Relaxed structures from a DFT study of Cu at the coincidence interface of Ru(0001) with O-terminated α-quartz SiO2(0001)

They can include metastable forms and reference structures, such as a clean host or a free molecule. Learned potentials proposed many of the starting structures, and made any amorphous part.

A periodic cell (CuO48Ru90Si20), relaxed in r2SCAN with the first 25 atoms held:
159
Lattice="9.4652 2.342 0 -6.7608 7.0261 0 0.3336 -0.0335 25.4261" pbc="T T T"
Si 2.09 1.326 21.896
Si 6.592 3.058 21.914
Si 3.557 6.033 21.892
Si -1.089 5.077 21.99
O 6.552 4.449 22.728
O 3.452 4.636 22.679
O 1.813 2.608 22.83
O -4.709 7.048 22.891
O 6.249 1.89 23.028
O -1.665 6.231 23.013
O 3.222 7.204 22.991
O -0.812 3.856 23.058
Ru -3.401 7.061 24.588
Ru -0.599 7.055 24.646
Ru 7.449 2.318 24.739
Ru -0.624 2.4 24.715
Ru 2.076 2.408 24.726
Ru 4.856 2.367 24.683
Ru -1.95 4.682 24.677
Ru 0.694 4.678 24.705
Ru 3.458 4.68 24.659
Ru 6.185 4.686 24.655
Ru 2.101 7.044 24.679
Ru -5.979 7.071 24.673
Ru 4.692 7.06 24.674
Ru 1.763 0.837 1.291
Ru -2.318 3.182 1.302
Ru 0.402 3.18 1.326
Ru 3.116 3.184 1.305
Ru 5.806 3.205 1.319
Ru 8.523 3.18 1.298
Ru -3.661 5.543 1.267
Ru -0.961 5.545 1.282
Ru 1.751 5.523 1.28
Ru 4.462 5.529 1.282
Ru -2.3 7.862 1.277
Ru 0.399 7.865 1.327
Ru 3.088 7.875 1.31
Ru -0.954 2.412 3.448
Ru 1.765 2.414 3.434
Ru 4.455 2.412 3.432
Ru 7.168 2.421 3.443
Ru -2.314 4.761 3.419
Ru 0.407 4.764 3.426
Ru 3.107 4.757 3.441
Ru 5.799 4.764 3.437
Ru -6.356 7.105 3.438
Ru -3.648 7.099 3.427
Ru -0.954 7.1 3.445
Ru 1.754 7.09 3.435
Ru 4.464 7.096 3.432
Ru 1.763 0.858 5.578
Ru -2.304 3.204 5.569
Ru 0.406 3.203 5.575
Ru 3.113 3.205 5.575
Ru 5.81 3.198 5.596
Ru 8.52 3.199 5.57
Ru -3.653 5.546 5.585
Ru -0.949 5.543 5.573
Ru 1.757 5.54 5.588
Ru 4.459 5.545 5.579
Ru -2.3 7.883 5.574
Ru 0.403 7.883 5.57
Ru 3.113 7.884 5.581
Ru 0.42 0.098 7.71
Ru -0.951 2.429 7.702
Ru 1.757 2.423 7.708
Ru 4.466 2.414 7.73
Ru 7.166 2.423 7.707
Ru -2.289 4.771 7.708
Ru 0.403 4.769 7.704
Ru 3.114 4.77 7.735
Ru 5.809 4.756 7.715
Ru -3.648 7.118 7.716
Ru -0.948 7.116 7.726
Ru 1.757 7.11 7.701
Ru 4.471 7.098 7.716
Ru -2.306 3.195 9.822
Ru 0.389 3.21 9.835
Ru 8.518 3.22 9.815
Ru -0.954 5.58 9.845
Ru 0.4 7.887 9.835
Ru 3.118 7.888 9.799
Ru 1.798 0.874 9.879
Ru 3.126 3.221 9.858
Ru 5.806 3.184 9.881
Ru 4.451 5.543 9.868
Ru -3.647 5.578 9.858
Ru 1.756 5.57 9.871
Ru -2.295 7.877 9.883
Ru 0.367 0.049 11.803
Ru -0.949 2.408 11.87
Ru 7.253 2.449 11.881
Ru 1.729 2.491 11.87
Ru 4.445 2.545 11.95
Ru -2.319 4.675 11.852
Ru 0.421 4.726 11.875
Ru 3.059 4.739 11.931
Ru 5.836 4.819 11.896
Ru 1.774 7.144 11.895
Ru 4.43 7.167 11.854
Cu -0.968 7.091 12.011
Ru -3.746 7.024 12.056
O 0.416 6.507 13.45
O -2.292 8.013 13.393
O -3.022 3.672 13.556
O 1.556 4.239 13.597
O 2.08 9.103 13.565
O -4.545 5.777 13.712
O -0.86 2.304 13.837
O 4.064 3.418 13.784
Si -0.349 0.985 14.603
Si 4.491 2.112 14.635
Si -3.714 4.693 14.615
Si 1.066 5.486 14.557
O 1.196 1.239 15.034
O 5.986 2.392 15.157
O 2.269 6.248 15.31
O -2.553 5.419 15.476
O 4.843 6.168 15.626
O 0.025 4.978 15.663
O 3.602 1.616 15.879
O 8.391 2.924 15.993
Si 2.08 1.353 16.38
Si 3.442 6.036 16.404
Si 6.912 2.512 16.471
Si -1.365 4.955 16.476
O -1.609 3.468 17.038
O 3.274 4.579 17.07
O -4.789 7.021 17.231
O 0.118 8.093 17.165
O 1.641 2.576 17.349
O 6.447 3.641 17.533
O 3.379 7.12 17.589
O -1.326 5.976 17.722
Si 2.375 3.775 18.151
Si 7.207 4.905 18.21
Si -5.501 6.081 18.336
Si -0.71 7.337 18.321
O 1.255 4.715 18.848
O 4.842 1.199 18.891
O 6.096 5.747 19.01
O 2.673 9.093 19.034
O -1.106 2.095 19.243
O 3.315 3.246 19.337
O -4.361 5.752 19.442
O 0.335 7.061 19.514
Si 4.311 2.202 20.037
Si -0.417 0.895 20.078
Si -3.566 4.532 20.147
Si 1.161 5.795 20.055
O 2.632 6.187 20.568
O 0.965 1.367 20.741
O 5.527 3.018 20.703
O -2.118 4.934 20.757
O 3.538 1.36 21.174
O 8.045 2.748 21.25
O 0.372 5.288 21.364
O 5.053 6.321 21.382

A periodic cell (CuO48Ru90Si20), relaxed in r2SCAN with the first 25 atoms held:
159
Lattice="9.4652 2.342 0 -6.7608 7.0261 0 0.3336 -0.0335 25.4261" pbc="T T T"
Si 2.09 1.326 21.896
Si 6.592 3.058 21.914
Si 3.557 6.033 21.892
Si -1.089 5.077 21.99
O 6.552 4.449 22.728
O 3.452 4.636 22.679
O 1.813 2.608 22.83
O -4.709 7.048 22.891
O 6.249 1.89 23.028
O -1.665 6.231 23.013
O 3.222 7.204 22.991
O -0.812 3.856 23.058
Ru -3.401 7.061 24.588
Ru -0.599 7.055 24.646
Ru 7.449 2.318 24.739
Ru -0.624 2.4 24.715
Ru 2.076 2.408 24.726
Ru 4.856 2.367 24.683
Ru -1.95 4.682 24.677
Ru 0.694 4.678 24.705
Ru 3.458 4.68 24.659
Ru 6.185 4.686 24.655
Ru 2.101 7.044 24.679
Ru -5.979 7.071 24.673
Ru 4.692 7.06 24.674
Ru 1.757 0.832 1.289
Ru -2.322 3.176 1.299
Ru 0.396 3.173 1.321
Ru 3.112 3.178 1.306
Ru 5.802 3.2 1.318
Ru 8.517 3.176 1.294
Ru -3.666 5.537 1.263
Ru -0.966 5.538 1.288
Ru 1.748 5.518 1.28
Ru 4.456 5.524 1.281
Ru -2.306 7.856 1.278
Ru 0.394 7.861 1.328
Ru 3.082 7.868 1.312
Ru 1.75 2.397 3.429
Ru 4.443 2.399 3.433
Ru 7.156 2.411 3.442
Ru -2.324 4.746 3.417
Ru 0.394 4.748 3.423
Ru 3.095 4.742 3.438
Ru 5.789 4.75 3.43
Ru -6.368 7.093 3.432
Ru -3.663 7.086 3.432
Ru -0.966 7.085 3.435
Ru 1.74 7.077 3.434
Ru 4.451 7.083 3.426
Ru -0.967 2.398 3.462
Ru 1.742 0.836 5.59
Ru -2.324 3.18 5.569
Ru 0.386 3.181 5.573
Ru 3.094 3.181 5.571
Ru 5.787 3.179 5.596
Ru 8.499 3.177 5.57
Ru -3.676 5.527 5.567
Ru -0.967 5.521 5.582
Ru 1.739 5.52 5.571
Ru 4.439 5.524 5.571
Ru -2.321 7.864 5.572
Ru 0.38 7.861 5.566
Ru 3.091 7.861 5.582
Ru -0.973 2.4 7.712
Ru 1.733 2.392 7.701
Ru 4.435 2.39 7.738
Ru 7.133 2.397 7.698
Ru -2.321 4.74 7.694
Ru 0.372 4.742 7.698
Ru 3.094 4.735 7.727
Ru 5.78 4.731 7.7
Ru -6.366 7.087 7.693
Ru -3.67 7.088 7.73
Ru -0.986 7.085 7.721
Ru 1.722 7.083 7.706
Ru 4.441 7.073 7.712
Ru -2.327 3.15 9.817
Ru 0.365 3.152 9.809
Ru 8.484 3.187 9.793
Ru -3.68 5.537 9.842
Ru 1.753 5.509 9.823
Ru 3.073 7.839 9.793
Ru 0.345 7.851 9.837
Ru 1.767 0.834 9.877
Ru 3.084 3.179 9.868
Ru 5.775 3.161 9.894
Ru -0.986 5.539 9.862
Ru 4.429 5.502 9.859
Ru -2.338 7.848 9.902
Ru -2.335 4.65 11.845
Ru 0.415 4.726 11.811
Ru -6.421 7.025 11.789
Ru 1.671 7.076 11.82
Ru 4.412 7.136 11.842
Cu -1.007 2.41 11.927
Ru 1.629 2.4 11.916
Ru 7.233 2.411 11.886
Ru 4.38 2.507 11.946
Ru 5.791 4.784 11.915
Ru 3.034 4.72 11.963
Ru -3.724 6.944 12.034
Ru -0.871 7.059 12.007
O -2.244 7.969 13.397
O 8.864 2.22 13.573
O -0.049 2.425 13.593
O -2.896 3.559 13.589
O 1.614 4.676 13.551
O 0.478 7.003 13.642
O -4.517 5.645 13.676
O 3.884 3.316 13.787
Si -0.126 1.105 14.539
Si 4.518 2.104 14.638
Si -3.657 4.599 14.598
Si 1.095 5.826 14.59
O 6.003 2.527 15.08
O 1.362 0.995 15.16
O 2.299 6.467 15.444
O -2.558 5.416 15.457
O 0.043 5.136 15.587
O 4.879 6.097 15.609
O 8.361 3.329 15.827
O 3.738 1.591 15.944
Si 6.959 2.746 16.365
Si -1.315 5.098 16.447
Si 2.223 1.327 16.471
Si 3.505 6.106 16.451
O -1.488 3.653 17.13
O 3.27 4.653 17.098
O 0.24 8.354 17.138
O 1.695 2.614 17.303
O 6.452 3.851 17.432
O -4.573 7.091 17.452
O -1.263 6.22 17.591
O 3.559 7.182 17.638
Si 2.371 3.818 18.149
Si -2.231 2.701 18.201
Si -0.604 7.529 18.248
Si -5.425 6.145 18.437
O 1.229 4.736 18.842
O 4.934 1.333 18.873
O 6.086 5.862 18.977
O 2.687 9.168 18.996
O -1.142 2.143 19.261
O 3.29 3.281 19.348
O 0.424 7.139 19.428
O -4.402 5.816 19.644
Si 4.308 2.251 20.037
Si 1.161 5.844 20.029
Si -0.432 0.935 20.07
Si -3.576 4.55 20.199
O 2.64 6.193 20.562
O 5.494 3.075 20.739
O 0.94 1.392 20.762
O -2.113 4.917 20.769
O 3.525 1.364 21.139
O 8.027 2.741 21.22
O 0.347 5.367 21.336
O 5.07 6.265 21.412

A slab (CuO48Ru90Si20), relaxed in r2SCAN with the first 25 atoms held:
159
Lattice="9.4652 2.342 0 -6.7608 7.0261 0 0 0 37.14" pbc="T T F"
Si 2.09 1.326 15.209
Si 6.592 3.058 15.228
Si 3.557 6.033 15.206
Si -1.089 5.077 15.303
O 6.552 4.449 16.041
O 3.452 4.636 15.992
O 1.813 2.608 16.143
O -4.709 7.048 16.205
O 6.249 1.89 16.342
O -1.665 6.231 16.326
O 3.222 7.204 16.305
O -0.812 3.856 16.372
Ru -3.401 7.061 17.901
Ru -0.624 2.4 18.028
Ru 2.076 2.408 18.04
Ru 4.856 2.367 17.996
Ru -1.95 4.682 17.99
Ru 0.694 4.678 18.018
Ru 3.458 4.68 17.973
Ru 6.185 4.686 17.969
Ru 2.101 7.044 17.993
Ru -5.979 7.071 17.987
Ru -0.599 7.055 17.959
Ru 4.692 7.06 17.988
Ru 7.449 2.318 18.052
O -1.027 1.632 6.498
O 3.565 2.669 6.604
O -4.174 4.883 6.574
O 0.58 6.057 6.561
O 0.002 7.235 7.499
O -1.492 2.721 7.592
O 3.097 3.802 7.649
O -4.78 6.006 7.562
Si -0.613 1.429 8.048
Si 4.043 2.576 8.148
Si 0.903 6.048 8.146
Si -3.841 4.816 8.153
O 0.886 1.579 8.56
O 5.554 2.836 8.577
O -2.415 5.202 8.749
O 2.348 6.386 8.731
O 8.147 2.68 8.995
O 4.937 6.066 9.129
O 3.42 1.503 9.179
O 0.189 5.016 9.162
Si 6.693 2.539 9.675
Si 1.921 1.337 9.768
Si -1.273 4.87 9.833
Si 3.47 5.97 9.808
O -0.186 8.07 10.275
O -1.435 3.368 10.402
O 3.211 4.478 10.378
O -4.976 6.905 10.442
O 1.651 2.443 10.92
O 6.556 3.591 10.9
O -1.417 5.907 11.073
O 3.396 6.966 11.076
Si -2.201 2.538 11.563
Si 2.36 3.744 11.551
Si -0.811 7.32 11.565
Si -5.545 6.022 11.677
O 1.244 4.71 12.206
O -1.984 8.207 12.214
O 6.135 5.783 12.271
O 2.641 9.065 12.37
O -1.116 2.094 12.669
O 3.358 3.325 12.737
O 0.351 7.099 12.671
O -4.345 5.787 12.75
Si 1.144 5.862 13.341
Si -0.417 0.86 13.433
Si 4.315 2.206 13.369
Si -3.562 4.539 13.434
O 2.6 6.241 13.905
O 0.984 1.335 14.049
O 5.573 2.992 13.991
O -2.129 4.923 14.083
O 3.552 1.376 14.519
O 8.068 2.717 14.625
O 5.04 6.296 14.647
O 0.337 5.393 14.657
Ru -0.61 0.801 20.036
Ru 2.096 0.801 20.029
Ru -1.985 3.146 20.042
Ru 3.449 3.146 20.044
Ru -3.329 5.504 20.005
Ru -0.628 5.506 20.026
Ru 2.084 5.487 20.018
Ru 4.794 5.491 20.019
Ru -1.967 7.825 20.016
Ru 3.419 7.838 20.049
Ru 0.733 3.143 20.064
Ru 6.139 3.169 20.052
Ru 0.731 7.831 20.069
Ru -0.624 2.369 22.183
Ru 2.092 2.369 22.17
Ru 4.785 2.37 22.181
Ru 7.497 2.38 22.182
Ru -1.986 4.717 22.158
Ru 0.739 4.72 22.167
Ru 3.439 4.715 22.172
Ru 6.128 4.724 22.171
Ru 2.082 7.048 22.174
Ru -6.028 7.063 22.179
Ru -3.32 7.059 22.161
Ru -0.624 7.058 22.166
Ru 4.79 7.053 22.167
Ru -0.616 0.813 24.317
Ru 2.086 0.809 24.333
Ru -1.971 3.155 24.318
Ru 0.73 3.156 24.32
Ru 3.437 3.154 24.317
Ru 6.137 3.155 24.323
Ru -3.328 5.496 24.314
Ru -0.623 5.494 24.311
Ru 2.083 5.496 24.318
Ru 4.787 5.499 24.329
Ru -1.972 7.837 24.318
Ru 0.731 7.838 24.328
Ru 3.436 7.836 24.322
Ru 2.084 2.376 26.45
Ru 6.141 4.717 26.448
Ru -3.321 7.056 26.448
Ru -0.621 7.057 26.447
Ru -0.618 2.374 26.458
Ru 4.79 2.373 26.456
Ru 7.492 2.375 26.451
Ru -1.974 4.715 26.452
Ru 0.729 4.719 26.453
Ru 3.434 4.715 26.452
Ru -6.028 7.061 26.457
Ru 2.083 7.057 26.453
Ru 4.789 7.057 26.455
Ru -0.618 0.813 28.591
Ru 2.083 0.81 28.588
Ru -1.964 3.145 28.589
Ru 3.454 3.141 28.561
Ru 6.121 3.146 28.562
Ru 0.738 3.168 28.591
Ru -3.324 5.493 28.592
Ru -0.636 5.494 28.59
Ru 2.08 5.498 28.591
Ru 4.786 5.499 28.588
Ru 0.735 7.84 28.589
Ru 3.436 7.838 28.584
Ru -1.971 7.859 28.563
Ru -0.57 2.391 30.635
Ru 2.082 2.376 30.629
Ru 7.494 2.388 30.631
Ru -1.984 4.664 30.635
Ru 3.424 4.712 30.631
Ru 6.142 4.716 30.627
Ru 0.691 4.753 30.635
Ru -6.066 7.046 30.639
Ru 2.116 7.032 30.638
Ru -3.317 7.051 30.629
Ru -0.62 7.06 30.627
Ru 4.794 7.099 30.64
Cu 4.788 2.375 30.739

A slab (CuO48Ru90Si20), relaxed in r2SCAN with the first 25 atoms held:
159
Lattice="9.4652 2.342 0 -6.7608 7.0261 0 0 0 37.14" pbc="T T F"
Si 2.09 1.326 15.209
Si 6.592 3.058 15.228
Si 3.557 6.033 15.206
Si -1.089 5.077 15.303
O 6.552 4.449 16.041
O 3.452 4.636 15.992
O 1.813 2.608 16.143
O -4.709 7.048 16.205
O 6.249 1.89 16.342
O -1.665 6.231 16.326
O 3.222 7.204 16.305
O -0.812 3.856 16.372
Ru -3.401 7.061 17.901
Ru -0.624 2.4 18.028
Ru 2.076 2.408 18.04
Ru 4.856 2.367 17.996
Ru -1.95 4.682 17.99
Ru 0.694 4.678 18.018
Ru 3.458 4.68 17.973
Ru 6.185 4.686 17.969
Ru 2.101 7.044 17.993
Ru -5.979 7.071 17.987
Ru -0.599 7.055 17.959
Ru 4.692 7.06 17.988
Ru 7.449 2.318 18.052
O -1.028 1.632 6.495
O 3.564 2.669 6.602
O -4.174 4.883 6.571
O 0.58 6.056 6.559
O 0 7.232 7.497
O -1.492 2.722 7.589
O 3.096 3.803 7.647
O -4.782 6.004 7.561
Si -0.613 1.429 8.046
Si 4.042 2.577 8.146
Si 0.902 6.045 8.143
Si -3.843 4.815 8.151
O 0.886 1.578 8.557
O 5.554 2.835 8.574
O -2.417 5.2 8.749
O 2.346 6.385 8.731
O 8.147 2.681 8.994
O 4.935 6.063 9.125
O 3.42 1.504 9.177
O 0.188 5.011 9.157
Si 6.692 2.539 9.673
Si 1.92 1.337 9.766
Si -1.274 4.869 9.831
Si 3.469 5.969 9.806
O -0.186 8.07 10.273
O -1.436 3.366 10.401
O 3.21 4.478 10.377
O -4.976 6.906 10.442
O 1.649 2.443 10.917
O 6.554 3.59 10.898
O -1.415 5.906 11.07
O 3.397 6.966 11.073
Si 2.36 3.742 11.55
Si -2.201 2.536 11.561
Si -0.809 7.319 11.563
Si -5.544 6.021 11.676
O 1.245 4.708 12.206
O -1.982 8.204 12.215
O 6.136 5.781 12.271
O 2.642 9.063 12.371
O -1.115 2.091 12.665
O 3.358 3.321 12.733
O -4.343 5.785 12.748
O 0.354 7.097 12.668
Si 1.144 5.861 13.34
Si -0.417 0.859 13.433
Si 4.316 2.204 13.369
Si -3.562 4.538 13.434
O 2.6 6.24 13.905
O 0.984 1.335 14.049
O 5.572 2.991 13.991
O -2.129 4.922 14.083
O 3.552 1.375 14.518
O 8.068 2.717 14.624
O 5.04 6.296 14.646
O 0.337 5.394 14.656
Ru -0.61 0.801 20.037
Ru 2.095 0.801 20.026
Ru -1.986 3.144 20.039
Ru 3.448 3.147 20.048
Ru -3.328 5.504 20.004
Ru -0.628 5.506 20.025
Ru 2.084 5.487 20.02
Ru 4.794 5.491 20.021
Ru -1.968 7.826 20.019
Ru 3.419 7.838 20.047
Ru 0.734 3.143 20.061
Ru 6.14 3.17 20.054
Ru 0.733 7.831 20.067
Ru -0.624 2.369 22.184
Ru 2.089 2.369 22.181
Ru 4.783 2.37 22.17
Ru 7.498 2.381 22.186
Ru -1.985 4.718 22.158
Ru 0.739 4.72 22.167
Ru 3.438 4.715 22.178
Ru 6.132 4.723 22.184
Ru 2.083 7.05 22.18
Ru -6.029 7.064 22.178
Ru -3.32 7.057 22.164
Ru -0.623 7.056 22.168
Ru 4.791 7.053 22.166
Ru -0.617 0.813 24.331
Ru 2.089 0.808 24.324
Ru -1.971 3.157 24.321
Ru 0.73 3.158 24.323
Ru 3.437 3.155 24.32
Ru 6.138 3.151 24.326
Ru -3.326 5.497 24.313
Ru -0.621 5.496 24.311
Ru 2.084 5.496 24.322
Ru 4.788 5.499 24.32
Ru -1.974 7.837 24.318
Ru 0.728 7.837 24.32
Ru 3.44 7.836 24.323
Ru -0.622 2.363 26.43
Ru 4.788 2.37 26.449
Ru 7.503 2.379 26.431
Ru 0.728 4.72 26.446
Ru -6.036 7.064 26.43
Ru 4.792 7.06 26.448
Ru 2.087 2.375 26.459
Ru -1.965 4.722 26.452
Ru 3.437 4.716 26.451
Ru 6.138 4.719 26.456
Ru -3.322 7.049 26.455
Ru -0.628 7.06 26.452
Ru 2.086 7.055 26.456
Cu -0.619 0.813 28.554
Ru 2.086 0.812 28.59
Ru -1.972 3.157 28.59
Ru 0.73 3.155 28.588
Ru 3.466 3.16 28.592
Ru 6.143 3.154 28.588
Ru -3.313 5.48 28.6
Ru -0.611 5.514 28.599
Ru 2.074 5.469 28.59
Ru 4.77 5.519 28.591
Ru -1.991 7.839 28.6
Ru 0.731 7.838 28.59
Ru 3.438 7.842 28.59
Ru -0.62 2.386 30.64
Ru 2.098 2.39 30.613
Ru 4.82 2.379 30.646
Ru 7.484 2.369 30.639
Ru -1.936 4.698 30.644
Ru 0.72 4.688 30.646
Ru 6.121 4.722 30.612
Ru -3.359 7.039 30.644
Ru 2.09 7.039 30.611
Ru -6.018 7.054 30.64
Ru -0.621 7.1 30.643
Ru 4.771 7.082 30.647
Ru 3.437 4.718 30.653

A slab (CuO48Ru91Si20), relaxed in r2SCAN with the first 25 atoms held:
160
Lattice="9.4652 2.342 0 -6.7608 7.0261 0 0 0 37.14" pbc="T T F"
Si 2.09 1.326 15.209
Si 6.592 3.058 15.228
Si 3.557 6.033 15.206
Si -1.089 5.077 15.303
O 6.552 4.449 16.041
O 3.452 4.636 15.992
O 1.813 2.608 16.143
O -4.709 7.048 16.205
O 6.249 1.89 16.342
O -1.665 6.231 16.326
O 3.222 7.204 16.305
O -0.812 3.856 16.372
Ru -3.401 7.061 17.901
Ru -0.624 2.4 18.028
Ru 2.076 2.408 18.04
Ru 4.856 2.367 17.996
Ru -1.95 4.682 17.99
Ru 0.694 4.678 18.018
Ru 3.458 4.68 17.973
Ru 6.185 4.686 17.969
Ru 2.101 7.044 17.993
Ru -5.979 7.071 17.987
Ru -0.599 7.055 17.959
Ru 4.692 7.06 17.988
Ru 7.449 2.318 18.052
O -1.025 1.631 6.495
O 3.568 2.671 6.602
O -4.175 4.884 6.569
O 0.581 6.052 6.554
O -0.002 7.225 7.494
O -1.486 2.722 7.588
O 3.104 3.806 7.648
O -4.783 6.002 7.561
Si -0.608 1.43 8.045
Si 4.048 2.578 8.146
Si -3.843 4.813 8.149
Si 0.902 6.04 8.139
O 0.892 1.579 8.552
O 5.561 2.834 8.572
O -2.417 5.199 8.747
O 2.344 6.383 8.729
O 8.152 2.684 8.996
O 4.935 6.061 9.121
O 3.425 1.507 9.178
O 0.189 5.005 9.152
Si 6.697 2.539 9.674
Si 1.924 1.339 9.763
Si -1.273 4.867 9.828
Si 3.469 5.97 9.803
O -0.18 8.071 10.273
O -1.437 3.366 10.4
O 3.211 4.48 10.378
O -4.973 6.909 10.442
O 1.649 2.446 10.914
O 6.554 3.59 10.898
O -1.411 5.907 11.065
O 3.398 6.969 11.069
Si 2.36 3.743 11.549
Si -2.201 2.536 11.561
Si -0.807 7.319 11.561
Si -5.543 6.023 11.674
O 1.245 4.709 12.206
O -1.98 8.204 12.213
O 6.136 5.782 12.27
O 2.643 9.065 12.37
O -1.115 2.092 12.666
O 3.357 3.319 12.733
O -4.344 5.786 12.748
O 0.353 7.097 12.669
Si 1.144 5.861 13.34
Si -0.417 0.86 13.432
Si 4.317 2.203 13.368
Si -3.562 4.539 13.433
O 2.6 6.241 13.905
O 0.983 1.335 14.05
O 5.572 2.991 13.991
O -2.129 4.923 14.083
O 3.552 1.374 14.518
O 8.068 2.718 14.623
O 5.039 6.296 14.645
O 0.337 5.392 14.656
Ru -0.61 0.801 20.036
Ru 2.095 0.801 20.029
Ru -1.985 3.145 20.041
Ru 3.448 3.147 20.046
Ru -3.328 5.505 20.005
Ru -0.628 5.506 20.025
Ru 2.084 5.487 20.018
Ru 4.794 5.493 20.019
Ru -1.967 7.826 20.02
Ru 3.419 7.838 20.049
Ru 0.734 3.143 20.063
Ru 6.14 3.169 20.056
Ru 0.733 7.831 20.069
Ru -0.624 2.37 22.184
Ru 2.091 2.371 22.173
Ru 4.784 2.371 22.17
Ru 7.498 2.381 22.185
Ru -1.985 4.717 22.158
Ru 0.739 4.718 22.168
Ru 3.438 4.715 22.175
Ru 6.13 4.725 22.175
Ru 2.083 7.047 22.173
Ru -6.028 7.063 22.179
Ru -3.32 7.057 22.165
Ru -0.623 7.057 22.169
Ru 4.79 7.055 22.167
Ru -0.619 0.812 24.318
Ru 2.087 0.809 24.322
Ru -1.973 3.155 24.318
Ru 0.731 3.155 24.32
Ru 3.438 3.157 24.318
Ru 6.139 3.155 24.323
Ru -3.327 5.497 24.315
Ru -0.623 5.494 24.31
Ru 2.086 5.495 24.319
Ru 4.787 5.499 24.321
Ru -1.973 7.837 24.317
Ru 0.731 7.838 24.316
Ru 3.437 7.835 24.321
Ru -1.972 4.717 26.449
Ru -0.62 7.057 26.446
Ru 2.085 7.058 26.449
Ru -0.621 2.374 26.455
Ru 2.084 2.375 26.453
Ru 4.79 2.373 26.451
Ru 7.493 2.371 26.456
Ru 0.729 4.717 26.45
Ru 3.437 4.716 26.464
Ru 6.141 4.717 26.458
Ru -6.027 7.058 26.454
Ru -3.322 7.059 26.452
Ru 4.787 7.059 26.46
Ru -0.619 0.813 28.587
Ru 2.084 0.814 28.588
Ru 3.436 3.147 28.583
Ru 6.144 3.149 28.584
Ru -1.966 3.158 28.583
Ru 0.733 3.154 28.588
Ru -3.318 5.503 28.584
Ru -0.623 5.498 28.595
Ru 2.076 5.498 28.583
Ru 4.789 5.496 28.598
Ru -1.969 7.84 28.596
Ru 0.733 7.836 28.595
Ru 3.431 7.843 28.585
Ru -0.628 2.38 30.634
Ru 2.091 2.381 30.635
Ru 4.791 2.377 30.642
Ru 7.492 2.382 30.637
Ru -1.974 4.719 30.642
Ru 0.738 4.713 30.637
Ru 3.4 4.698 30.646
Ru 6.176 4.695 30.645
Ru -6.028 7.052 30.634
Ru -3.328 7.055 30.636
Ru -0.621 7.06 30.641
Ru 2.087 7.057 30.642
Ru 4.789 7.101 30.646
Cu 4.788 5.5 32.568
